Relaxed point defects in HfSSe2 (P21/m)

Each is one defect in a periodic cell, named by the atoms that it adds and removes. Nearby atoms may have rearranged, and its site needn't be the most stable one. Unless it was free, the lattice is the bulk crystal's, which may come from another functional.

S in place of one Hf atom (Hf11S13Se24, charge +1, atomic moments summing to 0.7 μB), loosely relaxed in r2SCAN+rVV10:
48
Lattice="4.0031 0 9.2505 10.5045 0 0.0036 0 11.0134 0" pbc="T T T"
Se 2.097 0.933 1.554
Se 4.493 0.909 1.633
Se 7.335 0.913 1.576
Se 9.739 4.531 1.621
Se 2.087 4.624 1.6
Se 4.494 4.596 1.569
Se 2.081 8.218 1.591
Se 4.489 8.237 1.583
Se 7.338 8.262 1.639
Se 9.734 8.278 1.612
Se 9.729 0.91 1.658
Se 7.344 4.596 1.671
Hf 3.296 2.808 3.197
Hf 3.26 10.041 3.188
Hf 8.505 2.69 3.326
Hf 3.307 6.417 3.276
Hf 8.551 6.417 3.278
Hf 8.514 10.123 3.3
S 5.871 2.734 4.208
S 11.235 2.733 4.196
S 5.918 6.419 4.192
S 11.162 6.417 4.175
S 5.857 10.107 4.206
S 11.214 10.11 4.152
S 3.32 0.907 5.002
S 8.482 0.896 5.083
S 3.295 4.583 5.065
S 8.552 4.582 5.076
S 3.288 8.263 5.054
S 8.542 8.261 5.07
S 11.824 1 5.77
Hf 11.161 8.295 5.924
Hf 6.034 0.907 6.042
Hf 5.915 4.586 5.998
Hf 11.135 4.614 5.974
Hf 5.908 8.255 5.988
Se 12.353 2.692 7.523
Se 12.343 10.171 7.55
Se 7.193 2.771 7.607
Se 7.122 6.433 7.628
Se 12.358 6.442 7.636
Se 7.173 10.074 7.632
Se 4.794 2.745 7.708
Se 4.732 6.407 7.676
Se 9.987 6.455 7.727
Se 4.775 10.067 7.706
Se 10.051 2.979 7.834
Se 10.047 9.854 7.817

S in place of one Hf atom (Hf11S13Se24, charge -1, atomic moments summing to 0.7 μB), loosely relaxed in r2SCAN+rVV10:
48
Lattice="4.0031 0 9.2505 10.5045 0 0.0036 0 11.0134 0" pbc="T T T"
Se 4.523 0.896 1.532
Se 7.353 0.931 1.604
Se 9.752 0.893 1.588
Se 9.769 4.546 1.596
Se 4.51 4.603 1.597
Se 4.505 8.215 1.589
Se 9.769 8.247 1.597
Se 2.128 0.926 1.657
Se 2.108 4.611 1.657
Se 7.373 4.62 1.667
Se 2.103 8.269 1.66
Se 7.373 8.261 1.674
Hf 8.562 2.718 3.293
Hf 3.365 2.76 3.254
Hf 3.321 6.428 3.306
Hf 8.596 6.421 3.287
Hf 3.365 10.083 3.256
Hf 8.561 10.131 3.295
S 11.218 2.711 4.222
S 5.955 2.798 4.165
S 5.954 6.419 4.205
S 11.2 6.423 4.212
S 5.953 10.038 4.162
S 11.221 10.132 4.226
S 3.576 0.915 4.966
S 8.464 0.913 5.028
S 3.324 4.579 5.074
S 8.569 4.578 5.072
S 3.324 8.267 5.084
S 8.571 8.265 5.068
S 11.579 0.914 5.87
Hf 6.012 0.909 5.955
Hf 5.943 4.579 6
Hf 11.138 4.556 5.999
Hf 5.94 8.262 5.999
Hf 11.147 8.281 6.011
Se 12.304 2.606 7.48
Se 12.295 10.258 7.49
Se 7.203 2.741 7.586
Se 4.707 6.4 7.615
Se 9.936 6.414 7.573
Se 7.195 10.114 7.606
Se 4.788 2.749 7.666
Se 7.103 6.443 7.7
Se 12.319 6.429 7.709
Se 4.776 10.06 7.672
Se 10.026 3.004 7.906
Se 10.016 9.83 7.882
